Computed properties of CdOsH6 (R-3)

This crystal was modelled from CdOsF6 (R-3; itself a constructed crystal) by replacing F by H.

How was it computed?
The geometry is from r2SCAN (VASP, 520 eV cutoff) under symmetry constraints. Values from PBEsol (Quantum ESPRESSO) follow a separate relaxation.

Computing times, on virtual CPUs of a shared Intel Xeon server
Method | k-points | One run
r2SCAN (VASP) | 8×8×8 | not given
r2SCAN (GPAW) | 8×8×8 | 2.3 min on 4 CPUs
PBEsol (Quantum ESPRESSO) | 8×8×8 | not given
One run is the wall time to compute the 8-atom cell from scratch, at fixed geometry with those k-points, plus any analysis of its bands, orbitals and charges, which differs between methods.

A machine-learned potential finds that this structure, once disturbed, distorts and gains at least 381 meV per atom. The density of states is a broadened average over interpolated bands, and can be 20% or more from the value at the Fermi level itself.

Where are the atoms?
The crystal is trigonal (R-3). Its primitive cell in fractional coordinates:
a, b, c = 4.943, 4.943, 4.943 Å; α, β, γ = 50.28°, 50.28°, 50.28°
H 0.7231 0.0597 0.4945
H 0.2769 0.9403 0.5055
H 0.0597 0.4945 0.7231
H 0.9403 0.5055 0.2769
H 0.4945 0.7231 0.0597
H 0.5055 0.2769 0.9403
Cd 0 0 0
Os 0.5 0.5 0.5

What is known of its stability?
In r2SCAN it is unstable against its elements.

What does the calculation predict?
Formation energy (eV/atom): r2SCAN gives 0.557, PBEsol gives 0.477
Volume per atom (Å³): r2SCAN gives 8.22, PBEsol gives 7.62
Density of states at E_F (states/eV per atom): r2SCAN gives 0.71, PBEsol gives 0.44

It has no band gap in r2SCAN, and the states at the Fermi level are mainly Os d. The machine-learned potential SevenNet-0 has no result, as it relaxes the crystal to another structure.